Relaxed structures from a DFT study of these cases:
- the reaction O-H* + HfCl4 → O-HfCl3* + HCl at a full inhibitor layer of (dimethylamino)trimethylsilane (bound by SiMe3(NMe2) + H* → SiC3H9* + C2H7N; 2.8 per nm²), less one molecule per cell, on amorphous SiO2 with 4.1 OH per nm²
- HfCl4 adsorbed on a full inhibitor layer of (dimethylamino)trimethylsilane (bound by SiMe3(NMe2) + H* → SiC3H9* + C2H7N; 2.8 per nm²), less one molecule per cell, on amorphous SiO2 with 4.1 OH per nm²
- the reaction O-[C3H9Si]* + HfCl4 → O-HfCl3* + [C3H9Si]Cl at a full inhibitor layer of (dimethylamino)trimethylsilane (bound by SiMe3(NMe2) + H* → SiC3H9* + C2H7N; 2.8 per nm²), less one molecule per cell, on amorphous SiO2 with 4.1 OH per nm²
- the reaction O-H* + HfCl4 → O-HfCl3* + HCl at a full inhibitor layer of (dimethylamino)trimethylsilane (bound by SiMe3(NMe2) + H* → SiC3H9* + C2H7N; 2.8 per nm²) on amorphous SiO2 with 4.1 OH per nm²
- HfCl4 adsorbed on a full inhibitor layer of (dimethylamino)trimethylsilane (bound by SiMe3(NMe2) + H* → SiC3H9* + C2H7N; 2.8 per nm²) on amorphous SiO2 with 4.1 OH per nm²
- the reaction O-[C3H9Si]* + HfCl4 → O-HfCl3* + [C3H9Si]Cl at a full inhibitor layer of (dimethylamino)trimethylsilane (bound by SiMe3(NMe2) + H* → SiC3H9* + C2H7N; 2.8 per nm²) on amorphous SiO2 with 4.1 OH per nm²

They can include metastable forms and reference structures, such as a clean host or a free molecule. Learned potentials proposed many of the starting structures, and made any amorphous part.

A slab (C9H36O60Si32), relaxed in r2SCAN+rVV10 with the first 34 atoms held:
137
Lattice="12.0481 0 0 -0.1842 12.0409 0 0 0 27.5" pbc="T T F"
H 6.495 8.504 6
H 1.397 2.37 6.221
H 5.891 4.253 6.189
H 11.44 11.547 6.235
O 0.269 11.591 6.618
O 0.771 2.226 6.933
O 8.161 3.645 7.092
H 10.633 4.226 7.212
Si 6.606 3.958 7.436
Si 6.571 8.685 7.449
Si 0.771 0.764 7.654
O 7.192 10.182 7.743
H 2.94 4.14 7.884
Si 9.444 3.98 8.027
O 5.941 2.668 8.148
O 7.549 7.546 8.092
O 5.076 8.57 8.086
O 2.237 0.405 8.21
O 6.488 5.182 8.481
O 9.145 0.083 8.704
O 11.695 0.874 8.784
O 9.067 5.368 8.81
O 3.884 10.753 8.875
O 9.703 2.679 8.951
Si 7.654 6.183 8.968
Si 7.948 10.878 9
Si 3.326 0.06 9.347
Si 10.2 1.178 9.301
Si 4.285 9.267 9.312
O 8.806 9.659 9.647
O 2.968 8.441 9.835
O 6.863 11.426 10.101
O 5.329 9.28 10.562
O 2.308 11.819 10.685
Si 3.013 4.302 9.326
O 3.044 5.899 9.448
O 4.472 1.16 9.661
Si 5.355 2.515 9.656
O 4.372 3.739 9.991
O 1.795 3.617 10.147
O 7.289 6.453 10.515
Si 2.862 7.018 10.566
O 6.542 2.64 10.757
O 10.335 1.1 10.908
Si 9.212 9.48 11.212
O 1.415 6.77 11.254
O 10.692 10.014 11.507
O 11.737 3.275 11.553
O 4.14 7.035 11.581
O 9.039 3.187 11.749
Si 1.305 3.324 11.667
O 9.007 7.962 11.704
Si 7.113 11.476 11.72
Si 10.45 2.374 11.916
Si 7.67 7.079 11.942
Si 4.971 8.404 11.918
Si 7.598 2.463 11.965
Si 1.994 0.292 12.13
O 7.897 0.881 12.07
O 8.204 10.37 12.092
O 1.97 1.927 12.198
O 0.31 11.83 12.373
O 6.41 7.963 12.53
O 1.715 4.581 12.64
Si 1.184 6.128 12.732
Si 11.379 10.64 12.832
O 5.916 11.214 12.783
O 3.99 9.254 12.876
O 7.984 5.952 13.047
O 11.725 6.136 13.324
O 2.74 11.618 13.254
O 10.69 1.881 13.425
O 7.06 2.874 13.439
O 0.177 9.395 13.428
O 1.945 7.22 13.68
O 10.304 11.322 13.855
Si 3.351 10.282 13.955
Si 1.132 8.475 14.364
Si 5.926 11.32 14.429
Si 10.207 0.769 14.496
Si 8.348 6.163 14.621
H 4.246 3.541 14.671
O 9.714 7.034 14.716
O 6.083 0.846 14.811
O 8.659 1.152 14.822
Si 7.252 1.951 14.777
H 5.185 5.035 14.804
H 6.641 7.57 14.818
H 1.947 1.728 14.947
Si 11.242 6.532 14.854
O 2.271 9.496 14.882
O 4.517 10.734 14.956
O 7.119 10.524 15.146
H 0.858 3.114 15.153
C 4.603 4.303 15.369
O 8.715 4.793 15.389
O 7.116 6.924 15.352
O 0.137 7.746 15.415
C 1.416 2.337 15.682
H 8.037 4.163 15.711
H 3.723 4.818 15.766
O 11.01 0.884 15.866
H 10.563 4.766 15.913
O 11.388 5.274 15.857
O 7.02 2.92 16.056
H 9.944 10.13 16.233
H 2.168 2.844 16.29
H 9.24 8.534 16.466
H 1.297 11.221 16.5
Si 5.61 3.566 16.747
Si 0.285 1.328 16.757
C 9.229 9.559 16.83
Si 7.538 10.308 16.763
H 4.37 1.421 16.942
H 6.164 8.259 17.111
H 8.57 0.548 17.339
C 0.92 11.807 17.34
H 6.815 0.455 17.535
H 6.748 5.646 17.47
H 5.258 9.725 17.517
C 4.678 2.216 17.623
C 6.238 9.246 17.568
C 7.564 11.945 17.657
H 11.363 3.319 17.859
H 9.584 9.56 17.864
H 0.22 11.176 17.894
C 6.203 4.838 17.959
H 1.767 12.022 17.996
H 3.776 2.639 18.076
C 11.715 2.339 18.19
H 5.269 1.777 18.429
H 5.351 5.286 18.478
H 6.483 9.102 18.625
H 10.896 1.834 18.707
H 6.851 4.388 18.713
H 7.688 11.749 18.726
H 0.465 2.51 18.917

A slab (C9H36O60Si32), relaxed in r2SCAN+rVV10 with the first 34 atoms held:
137
Lattice="12.0481 0 0 -0.1842 12.0409 0 0 0 27.5" pbc="T T F"
H 6.495 8.504 6
H 1.397 2.37 6.221
H 5.891 4.253 6.189
H 11.44 11.547 6.235
O 0.269 11.591 6.618
O 0.771 2.226 6.933
O 8.161 3.645 7.092
H 10.633 4.226 7.212
Si 6.606 3.958 7.436
Si 6.571 8.685 7.449
Si 0.771 0.764 7.654
O 7.192 10.182 7.743
H 2.94 4.14 7.884
Si 9.444 3.98 8.027
O 5.941 2.668 8.148
O 7.549 7.546 8.092
O 5.076 8.57 8.086
O 2.237 0.405 8.21
O 6.488 5.182 8.481
O 9.145 0.083 8.704
O 11.695 0.874 8.784
O 9.067 5.368 8.81
O 3.884 10.753 8.875
O 9.703 2.679 8.951
Si 7.654 6.183 8.968
Si 7.948 10.878 9
Si 3.326 0.06 9.347
Si 10.2 1.178 9.301
Si 4.285 9.267 9.312
O 8.806 9.659 9.647
O 2.968 8.441 9.835
O 6.863 11.426 10.101
O 5.329 9.28 10.562
O 2.308 11.819 10.685
Si 3.013 4.303 9.329
O 3.031 5.898 9.463
O 4.471 1.162 9.661
Si 5.357 2.516 9.657
O 4.376 3.742 9.99
O 1.798 3.613 10.153
O 7.289 6.451 10.516
Si 2.856 7.023 10.578
O 6.542 2.635 10.764
O 10.34 1.097 10.906
Si 9.219 9.474 11.207
O 1.414 6.784 11.28
O 10.706 10.001 11.477
O 11.741 3.275 11.563
O 4.138 7.042 11.588
O 9.047 3.183 11.738
Si 1.309 3.329 11.675
O 9.011 7.958 11.7
Si 7.121 11.471 11.718
Si 10.455 2.37 11.916
Si 7.672 7.079 11.942
Si 4.972 8.41 11.922
Si 7.608 2.46 11.965
Si 1.997 0.299 12.131
O 7.904 0.876 12.075
O 8.214 10.366 12.086
O 1.974 1.933 12.209
O 0.311 11.837 12.365
O 6.413 7.966 12.529
O 1.718 4.587 12.647
Si 1.188 6.134 12.757
Si 11.389 10.631 12.802
O 5.926 11.203 12.782
O 3.993 9.262 12.882
O 7.986 5.954 13.048
O 2.748 11.632 13.254
O 10.689 1.864 13.421
O 7.098 2.872 13.447
O 11.734 6.132 13.366
O 0.209 9.395 13.383
O 1.951 7.224 13.708
O 10.284 11.29 13.807
Si 3.357 10.297 13.957
Si 1.142 8.499 14.362
Si 5.941 11.316 14.427
Si 10.226 0.727 14.476
H 4.286 3.503 14.578
Si 8.35 6.175 14.622
H 5.24 4.986 14.697
O 9.707 7.06 14.713
O 6.114 0.844 14.798
Si 7.287 1.945 14.782
H 6.636 7.575 14.819
O 8.696 1.146 14.855
Si 11.239 6.576 14.879
O 2.273 9.523 14.887
H 0.634 3.241 15.023
O 4.526 10.748 14.956
O 7.127 10.518 15.151
H 1.894 2.027 15.303
C 4.637 4.276 15.267
O 8.723 4.812 15.399
O 7.111 6.926 15.35
O 0.125 7.807 15.414
H 3.756 4.81 15.633
H 8.043 4.179 15.712
O 11.111 0.754 15.803
C 1.162 2.675 15.793
O 11.39 5.373 15.941
H 10.585 4.841 16.019
O 7.037 2.913 16.059
H 9.319 8.672 16.313
H 1.706 3.401 16.401
H 9.971 10.303 16.455
Si 5.592 3.548 16.687
H 4.399 1.374 16.834
Si -0.017 1.676 16.827
Si 7.523 10.309 16.776
C 9.233 9.608 16.861
H 10.05 3.124 17.198
H 6.257 8.197 17.161
H 8.456 0.584 17.349
H 1.39 11.897 17.333
H 5.237 9.621 17.414
C 4.614 2.2 17.514
H 6.698 5.629 17.454
H 6.71 0.412 17.568
C 6.239 9.21 17.559
C 7.485 11.944 17.675
H 3.656 2.611 17.846
C 10.855 2.728 17.824
C 0.902 0.487 17.92
C 6.133 4.822 17.923
H 9.499 9.417 17.904
H 11.357 3.574 18.296
H 5.123 1.804 18.394
H 5.263 5.27 18.409
H 0.026 11.873 18.455
H 10.38 2.133 18.608
H 6.418 9.149 18.636
H 1.506 1.013 18.663
H 6.753 4.369 18.7
H 7.632 11.75 18.742

A slab (C9Cl4H36HfO60Si32), relaxed in r2SCAN+rVV10 with the first 34 atoms held:
142
Lattice="12.0481 0 0 -0.1842 12.0409 0 0 0 27.5" pbc="T T F"
H 6.495 8.504 6
H 1.397 2.37 6.221
H 5.891 4.253 6.189
H 11.44 11.547 6.235
O 0.269 11.591 6.618
O 0.771 2.226 6.933
O 8.161 3.645 7.092
H 10.633 4.226 7.212
Si 6.606 3.958 7.436
Si 6.571 8.685 7.449
Si 0.771 0.764 7.654
O 7.192 10.182 7.743
H 2.94 4.14 7.884
Si 9.444 3.98 8.027
O 5.941 2.668 8.148
O 7.549 7.546 8.092
O 5.076 8.57 8.086
O 2.237 0.405 8.21
O 6.488 5.182 8.481
O 9.145 0.083 8.704
O 11.695 0.874 8.784
O 9.067 5.368 8.81
O 3.884 10.753 8.875
O 9.703 2.679 8.951
Si 7.654 6.183 8.968
Si 7.948 10.878 9
Si 3.326 0.06 9.347
Si 10.2 1.178 9.301
Si 4.285 9.267 9.312
O 8.806 9.659 9.647
O 2.968 8.441 9.835
O 6.863 11.426 10.101
O 5.329 9.28 10.562
O 2.308 11.819 10.685
Si 3.019 4.306 9.329
O 3.045 5.901 9.466
O 4.472 1.161 9.66
Si 5.36 2.513 9.659
O 4.38 3.741 9.99
O 1.802 3.626 10.155
O 7.301 6.434 10.525
Si 2.86 7.025 10.579
O 6.542 2.627 10.77
O 10.349 1.097 10.905
Si 9.217 9.468 11.205
O 1.413 6.782 11.275
O 10.704 10 11.464
O 11.742 3.288 11.556
O 4.131 7.051 11.601
O 9.053 3.185 11.718
Si 1.309 3.337 11.674
O 9.015 7.951 11.705
Si 7.124 11.47 11.72
Si 10.461 2.374 11.91
Si 4.971 8.418 11.927
Si 7.62 2.456 11.963
Si 7.671 7.075 11.95
Si 1.997 0.307 12.127
O 7.916 0.871 12.074
O 8.208 10.355 12.085
O 1.969 1.94 12.205
O 0.314 11.835 12.362
O 6.418 7.977 12.515
O 1.717 4.593 12.653
Si 1.189 6.137 12.752
Si 11.377 10.64 12.789
O 5.93 11.208 12.785
O 3.997 9.275 12.888
O 7.979 5.975 13.094
O 2.759 11.654 13.245
O 10.692 1.875 13.415
O 11.726 6.114 13.361
O 0.182 9.394 13.38
O 7.139 2.878 13.45
O 1.917 7.248 13.704
O 10.262 11.298 13.775
Si 3.366 10.325 13.954
H 4.409 3.208 14.405
Si 1.147 8.54 14.356
Si 5.949 11.321 14.432
Si 10.246 0.73 14.472
H 5.114 4.826 14.518
Si 8.3 6.293 14.662
O 9.726 7.068 14.733
O 6.153 0.847 14.798
Si 7.315 1.958 14.794
H 6.799 7.953 14.817
O 8.727 1.164 14.885
Si 11.246 6.578 14.851
O 2.267 9.563 14.876
O 4.522 10.781 14.959
C 4.58 4.053 15.078
H 0.658 3.301 15.241
O 7.104 10.478 15.156
O 7.123 7.188 15.305
H 3.604 4.457 15.354
O 0.107 7.864 15.427
H 1.868 2.049 15.571
O 8.564 5.006 15.603
O 11.183 0.711 15.757
H 7.924 4.274 15.776
C 1.116 2.698 16.029
O 7.029 2.943 16.049
O 11.577 5.545 16.036
H 9.393 8.835 16.295
Si 5.514 3.526 16.598
H 9.925 10.497 16.563
H 1.635 3.379 16.707
Si 7.474 10.308 16.803
H 4.395 1.322 16.899
Si 11.884 1.676 16.917
H 10.04 3.302 16.892
Cl 2.694 6.6 16.873
C 9.226 9.727 16.897
H 9.227 5.589 17.165
H 6.349 5.784 17.211
H 8.172 0.665 17.296
H 6.384 8.118 17.322
H 5.22 9.447 17.334
C 4.599 2.199 17.518
Hf 0.458 6.46 17.543
H 6.473 0.293 17.614
C 6.242 9.161 17.596
C 10.5 2.671 17.656
C 5.942 4.921 17.74
H 1.195 11.945 17.677
C 7.305 11.946 17.672
H 3.637 2.609 17.841
H 9.482 9.482 17.931
H 9.732 2.003 18.054
C 0.625 0.537 18.151
Cl 9.637 6.26 18.231
H 5.046 5.257 18.267
H 5.133 1.881 18.414
H 10.834 3.316 18.468
H 6.668 4.597 18.489
Cl 0.152 8.526 18.6
H 11.75 11.919 18.614
H 6.334 9.24 18.683
H 7.532 11.791 18.731
H 1.115 1.102 18.948
Cl 0.789 4.924 19.264

A slab (C9Cl3H35HfO60Si32), relaxed in r2SCAN+rVV10 with the first 34 atoms held:
140
Lattice="12.0481 0 0 -0.1842 12.0409 0 0 0 27.5" pbc="T T F"
H 6.495 8.504 6
H 1.397 2.37 6.221
H 5.891 4.253 6.189
H 11.44 11.547 6.235
O 0.269 11.591 6.618
O 0.771 2.226 6.933
O 8.161 3.645 7.092
H 10.633 4.226 7.212
Si 6.606 3.958 7.436
Si 6.571 8.685 7.449
Si 0.771 0.764 7.654
O 7.192 10.182 7.743
H 2.94 4.14 7.884
Si 9.444 3.98 8.027
O 5.941 2.668 8.148
O 7.549 7.546 8.092
O 5.076 8.57 8.086
O 2.237 0.405 8.21
O 6.488 5.182 8.481
O 9.145 0.083 8.704
O 11.695 0.874 8.784
O 9.067 5.368 8.81
O 3.884 10.753 8.875
O 9.703 2.679 8.951
Si 7.654 6.183 8.968
Si 7.948 10.878 9
Si 3.326 0.06 9.347
Si 10.2 1.178 9.301
Si 4.285 9.267 9.312
O 8.806 9.659 9.647
O 2.968 8.441 9.835
O 6.863 11.426 10.101
O 5.329 9.28 10.562
O 2.308 11.819 10.685
Si 3.01 4.3 9.33
O 3.023 5.896 9.467
O 4.47 1.162 9.661
Si 5.358 2.515 9.658
O 4.372 3.74 9.991
O 1.792 3.613 10.151
O 7.311 6.452 10.522
Si 2.856 7.024 10.579
O 6.544 2.636 10.761
O 10.355 1.104 10.907
Si 9.227 9.483 11.203
O 1.41 6.783 11.287
O 10.713 10.024 11.459
O 11.737 3.295 11.581
O 4.136 7.041 11.59
O 9.046 3.182 11.749
Si 1.306 3.33 11.674
O 9.032 7.968 11.705
Si 7.124 11.472 11.718
Si 10.456 2.373 11.925
Si 4.982 8.405 11.921
Si 7.604 2.46 11.97
Si 7.697 7.082 11.95
Si 2.016 0.3 12.136
O 7.907 0.876 12.07
O 8.217 10.367 12.083
O 1.958 1.931 12.205
O 0.358 11.785 12.425
O 6.422 7.955 12.526
O 1.744 4.585 12.645
Si 1.211 6.126 12.763
Si 11.37 10.622 12.813
O 5.931 11.196 12.779
O 3.997 9.259 12.876
O 8.047 5.975 13.06
O 2.828 11.68 13.231
O 10.7 1.854 13.423
O 7.077 2.873 13.442
O 11.774 6.072 13.433
O 0.104 9.33 13.415
O 1.944 7.251 13.698
O 10.254 11.291 13.788
Si 3.389 10.328 13.933
Si 1.154 8.533 14.346
Si 5.957 11.313 14.425
Si 10.207 0.723 14.476
H 4.332 3.314 14.509
Si 8.387 6.114 14.65
H 5.121 4.89 14.666
O 6.108 0.84 14.787
O 8.681 1.16 14.842
Si 7.27 1.954 14.784
O 9.774 6.968 14.813
H 6.68 7.531 14.844
O 2.24 9.607 14.825
Si 11.301 6.524 14.93
O 4.548 10.73 14.959
H 0.687 3.156 15.087
O 7.147 10.517 15.14
C 4.566 4.121 15.209
H 1.807 1.814 15.366
O 8.74 4.726 15.358
O 7.167 6.894 15.377
H 3.622 4.563 15.532
O 0.196 7.819 15.479
H 8.058 4.141 15.747
O 11.079 0.703 15.807
C 1.155 2.542 15.86
O 7.002 2.896 16.072
O 11.724 5.521 16.126
H 9.255 8.59 16.372
H 1.788 3.188 16.469
H 9.948 10.214 16.468
Si 5.527 3.493 16.676
Cl 3.017 7.115 16.813
Si 7.501 10.288 16.774
H 4.378 1.293 16.873
Si 11.915 1.659 16.879
C 9.189 9.547 16.885
H 10.225 3.464 16.972
H 6.036 8.277 17.007
H 8.514 0.52 17.356
H 6.474 5.67 17.389
Hf 0.861 6.437 17.406
H 6.757 0.435 17.536
C 4.597 2.132 17.536
C 6.173 9.225 17.528
H 5.213 9.747 17.539
H 1.14 11.836 17.592
C 10.67 2.773 17.692
C 7.503 11.923 17.669
H 3.644 2.534 17.893
C 5.994 4.821 17.879
H 9.44 9.383 17.935
C 0.656 0.499 18.096
H 9.869 2.171 18.129
H 5.136 1.757 18.409
H 5.102 5.193 18.389
H 11.113 3.364 18.494
H 6.676 4.427 18.637
H 6.437 8.994 18.564
H 11.764 11.958 18.629
H 7.616 11.73 18.74
H 1.244 1.043 18.839
Cl 11.838 7.96 18.779
Cl 1.449 4.732 18.883

A slab (C9Cl4H36HfO60Si32), relaxed in r2SCAN+rVV10 with the first 34 atoms held:
142
Lattice="12.0481 0 0 -0.1842 12.0409 0 0 0 27.5" pbc="T T F"
H 6.495 8.504 6
H 1.397 2.37 6.221
H 5.891 4.253 6.189
H 11.44 11.547 6.235
O 0.269 11.591 6.618
O 0.771 2.226 6.933
O 8.161 3.645 7.092
H 10.633 4.226 7.212
Si 6.606 3.958 7.436
Si 6.571 8.685 7.449
Si 0.771 0.764 7.654
O 7.192 10.182 7.743
H 2.94 4.14 7.884
Si 9.444 3.98 8.027
O 5.941 2.668 8.148
O 7.549 7.546 8.092
O 5.076 8.57 8.086
O 2.237 0.405 8.21
O 6.488 5.182 8.481
O 9.145 0.083 8.704
O 11.695 0.874 8.784
O 9.067 5.368 8.81
O 3.884 10.753 8.875
O 9.703 2.679 8.951
Si 7.654 6.183 8.968
Si 7.948 10.878 9
Si 3.326 0.06 9.347
Si 10.2 1.178 9.301
Si 4.285 9.267 9.312
O 8.806 9.659 9.647
O 2.968 8.441 9.835
O 6.863 11.426 10.101
O 5.329 9.28 10.562
O 2.308 11.819 10.685
Si 3 4.289 9.327
O 3.028 5.886 9.445
O 4.479 1.158 9.666
Si 5.362 2.519 9.672
O 4.362 3.734 9.992
O 1.778 3.592 10.14
O 7.307 6.438 10.518
Si 2.865 7.013 10.558
O 6.515 2.669 10.826
O 10.3 1.063 10.91
O 1.412 6.778 11.237
Si 9.24 9.495 11.201
O 10.73 9.999 11.479
O 11.721 3.195 11.575
O 4.151 7.02 11.564
Si 1.286 3.286 11.658
O 9.029 7.978 11.692
Si 7.105 11.455 11.728
O 9.04 3.147 11.807
Si 7.676 7.12 11.918
Si 4.969 8.397 11.908
Si 10.436 2.301 11.961
Si 7.582 2.459 12.034
Si 2.006 0.273 12.135
O 7.827 0.874 12.108
O 8.251 10.399 12.088
O 1.982 1.91 12.203
O 0.322 11.808 12.379
O 6.429 8.012 12.471
O 1.661 4.561 12.616
Si 1.148 6.111 12.694
Si 11.424 10.584 12.82
O 5.935 11.133 12.809
O 3.976 9.219 12.87
O 7.987 6.051 13.081
O 11.671 6.178 13.242
O 2.748 11.571 13.236
O 0.228 9.325 13.374
O 10.679 1.772 13.46
O 7.155 2.864 13.569
O 1.944 7.136 13.685
O 10.365 11.211 13.887
Si 3.341 10.238 13.954
Si 1.142 8.406 14.353
Si 10.228 0.645 14.543
H 3.198 3.503 14.455
H 3.971 5.09 14.468
Si 5.912 11.269 14.455
H 1.328 1.112 14.557
H 4.947 3.622 14.633
Si 8.209 6.468 14.641
H 7.605 4.37 14.735
O 6.092 0.799 14.818
O 8.665 0.958 14.825
Si 11.25 6.448 14.812
Si 7.312 1.847 14.884
C 4 4.089 14.906
O 9.721 6.945 14.874
H 7.176 8.469 14.941
O 2.278 9.425 14.874
O 4.487 10.711 14.964
O 7.147 7.53 15.18
O 7.055 10.433 15.225
O 7.933 5.022 15.386
O 0.124 7.681 15.388
C 1.617 1.336 15.583
O 11.524 5.067 15.577
H 2.657 1.037 15.715
H 1.542 2.423 15.685
O 10.986 0.755 15.943
O 7.168 2.751 16.189
H 0.071 10.153 16.226
H 10.982 4.728 16.306
H 9.792 10.366 16.512
H 9.248 8.687 16.559
Si 0.384 0.547 16.734
Si 3.804 4.186 16.744
H 2.328 6.159 16.861
Si 7.386 10.316 16.899
H 1.412 4.666 16.986
C 9.115 9.669 17.007
C 0.449 10.771 17.039
H 4.77 1.961 17.218
H 6.004 8.268 17.171
H 1.503 10.531 17.189
C 2.334 5.159 17.299
Cl 5.437 5.456 17.348
H 8.325 0.591 17.455
Hf 7.788 4.134 17.475
H 6.565 0.464 17.604
Cl 9.987 3.278 17.551
H 5.106 9.729 17.613
H 3.076 2.071 17.726
C 4.025 2.607 17.684
C 6.081 9.237 17.66
C 7.322 11.971 17.742
H -0.095 10.473 17.938
Cl 8.539 6.334 18.059
H 9.418 9.596 18.054
C 0.401 1.376 18.397
H 0.496 2.461 18.351
H 2.32 5.26 18.386
H 4.341 2.812 18.707
H 6.318 9.062 18.713
H 7.42 11.785 18.816
H 1.254 0.985 18.962
H 11.549 1.144 18.969
Cl 7.048 3.242 19.509

A slab (C6Cl3H27HfO60Si31), relaxed in r2SCAN+rVV10 with the first 34 atoms held:
128
Lattice="12.0481 0 0 -0.1842 12.0409 0 0 0 27.5" pbc="T T F"
H 6.495 8.504 6
H 1.397 2.37 6.221
H 5.891 4.253 6.189
H 11.44 11.547 6.235
O 0.269 11.591 6.618
O 0.771 2.226 6.933
O 8.161 3.645 7.092
H 10.633 4.226 7.212
Si 6.606 3.958 7.436
Si 6.571 8.685 7.449
Si 0.771 0.764 7.654
O 7.192 10.182 7.743
H 2.94 4.14 7.884
Si 9.444 3.98 8.027
O 5.941 2.668 8.148
O 7.549 7.546 8.092
O 5.076 8.57 8.086
O 2.237 0.405 8.21
O 6.488 5.182 8.481
O 9.145 0.083 8.704
O 11.695 0.874 8.784
O 9.067 5.368 8.81
O 3.884 10.753 8.875
O 9.703 2.679 8.951
Si 7.654 6.183 8.968
Si 7.948 10.878 9
Si 3.326 0.06 9.347
Si 10.2 1.178 9.301
Si 4.285 9.267 9.312
O 8.806 9.659 9.647
O 2.968 8.441 9.835
O 6.863 11.426 10.101
O 5.329 9.28 10.562
O 2.308 11.819 10.685
Si 3.002 4.294 9.332
O 3 5.888 9.477
O 4.478 1.164 9.668
Si 5.366 2.522 9.677
O 4.374 3.747 9.986
O 1.794 3.578 10.149
O 7.285 6.457 10.508
Si 2.854 7.024 10.587
O 6.513 2.67 10.847
O 10.312 1.067 10.904
Si 9.257 9.482 11.189
O 1.421 6.79 11.311
O 10.766 9.95 11.415
O 11.735 3.224 11.575
O 4.148 7.039 11.582
Si 1.304 3.292 11.671
O 9.022 7.973 11.69
Si 7.123 11.442 11.728
O 9.051 3.148 11.791
Si 10.456 2.313 11.94
Si 7.656 7.134 11.907
Si 4.958 8.42 11.921
Si 7.601 2.45 12.038
Si 2.01 0.279 12.138
O 7.836 0.866 12.103
O 8.291 10.408 12.076
O 1.975 1.909 12.218
O 0.332 11.789 12.341
O 6.424 8.035 12.481
O 1.712 4.552 12.634
Si 1.188 6.093 12.765
Si 11.472 10.531 12.75
O 5.972 11.101 12.823
O 3.953 9.248 12.872
O 7.956 6.037 13.044
O 11.716 6.085 13.345
O 0.303 9.284 13.277
O 2.744 11.61 13.27
O 10.708 1.753 13.421
O 7.239 2.82 13.606
O 1.958 7.128 13.766
O 10.392 11.13 13.805
Si 3.334 10.266 13.974
Si 1.151 8.428 14.365
Si 10.33 0.566 14.462
Si 5.953 11.218 14.472
H 7.62 4.307 14.632
Si 8.181 6.424 14.606
O 6.198 0.745 14.846
O 8.771 0.837 14.805
O 9.688 6.922 14.83
Si 7.445 1.756 14.88
Si 11.238 6.485 14.865
O 2.253 9.479 14.902
H 7.138 8.405 14.982
O 4.506 10.709 14.968
H 2.035 1.723 15.198
H 0.926 3.109 15.185
O 7.127 7.461 15.206
O 7.067 10.337 15.239
O 7.868 4.967 15.317
O 0.063 7.778 15.377
O 11.22 0.64 15.775
C 1.429 2.382 15.827
O 11.463 5.188 15.797
O 7.436 2.631 16.217
H 2.113 2.936 16.475
H 9.878 10.271 16.535
H 9.3 8.603 16.556
H 11.052 5.203 16.67
Si 0.201 1.407 16.825
Si 7.438 10.224 16.906
C 9.174 9.584 17.011
H 10.569 3.137 17.246
Cl 5.196 5.124 17.217
H 1.381 11.421 17.152
H 6.135 8.123 17.278
Hf 7.315 4.191 17.365
H 8.332 0.517 17.45
H 6.58 0.35 17.615
H 5.175 9.568 17.615
C 6.17 9.124 17.703
C 7.35 11.877 17.746
C 1.037 0.074 17.81
C 11.174 2.493 17.889
Cl 9.01 5.757 17.984
H 9.46 9.497 18.064
H 0.133 11.54 18.395
H 1.771 0.496 18.502
H 10.489 1.898 18.498
H 11.749 3.132 18.562
H 6.395 9.032 18.769
H 7.463 11.697 18.82
Cl 7.239 3.057 19.405

A molecule (C3ClH9Si), relaxed in r2SCAN+rVV10:
14
C3ClH9Si
Si 0.33 0.212 0.091
C 0.459 -1.422 0.969
H 0.543 -1.281 2.048
H -0.426 -2.033 0.775
H 1.334 -1.98 0.633
C -1.135 1.19 0.683
H -1.102 1.333 1.764
H -2.066 0.673 0.438
H -1.163 2.176 0.216
C 0.303 -0.008 -1.755
H 0.248 0.956 -2.264
H -0.564 -0.601 -2.057
H 1.201 -0.521 -2.102
Cl 2.038 1.305 0.561
